Relaxed crystal structures

Nd5AgTe4 (Immm), relaxed in r2SCAN+rVV10:
{"group": "Immm", "cell": {"a": 4.382, "b": 6.338, "c": 22.516}, "sites": [["Ag", "2a", 0, 0, 0], ["Nd", "2d", 0.5, 0, 0.5], ["Nd", "4j", 0.5, 0, 0.0938], ["Nd", "4j", 0.5, 0, 0.2993], ["Te", "4i", 0, 0, 0.1968], ["Te", "4i", 0, 0, 0.3991]]}

Ag4ZrTe4 (P2/m), relaxed in r2SCAN+rVV10:
{"group": "P2/m", "cell": {"a": 7.657, "b": 4.303, "c": 7.238, "beta": 92.26}, "sites": [["Zr", "1a", 0, 0, 0], ["Te", "2m", 0.3313, 0, 0.2123], ["Te", "2n", 0.8227, 0.5, 0.2062], ["Ag", "2m", 0.3322, 0, 0.594], ["Ag", "2n", 0.8455, 0.5, 0.6199]]}

Ag3BiTe4 (P2/m), relaxed in r2SCAN+rVV10:
{"group": "P2/m", "cell": {"a": 7.095, "b": 4.669, "c": 7.403, "beta": 109.74}, "sites": [["Ag", "1a", 0, 0, 0], ["Ag", "2n", 0.1804, 0.5, 0.6482], ["Bi", "1g", 0.5, 0, 0.5], ["Te", "2m", 0.3181, 0, 0.8478], ["Te", "2n", 0.204, 0.5, 0.277]]}

Ag3BiTe4 (P-1), relaxed in r2SCANh:
{"group": "P-1", "cell": {"a": 4.572, "b": 7.171, "c": 7.248, "alpha": 72.05, "beta": 88.62, "gamma": 84.56}, "sites": [["Ag", "1a", 0, 0, 0], ["Ag", "2i", 0.3071, 0.8807, 0.6393], ["Bi", "1g", 0, 0.5, 0.5], ["Te", "2i", 0.1313, 0.3326, 0.1388], ["Te", "2i", 0.4645, 0.7926, 0.2892]]}

Ag3BiTe4 (C2/m), relaxed in r2SCANh:
{"group": "C2/m", "cell": {"a": 11.762, "b": 8.532, "c": 4.441, "beta": 90}, "sites": [["Ag", "2a", 0, 0, 0], ["Ag", "4f", 0.25, 0.25, 0.5], ["Bi", "2b", 0, 0.5, 0], ["Te", "4h", 0, 0.2409, 0.5], ["Te", "4i", 0.2401, 0, 0.8898]]}
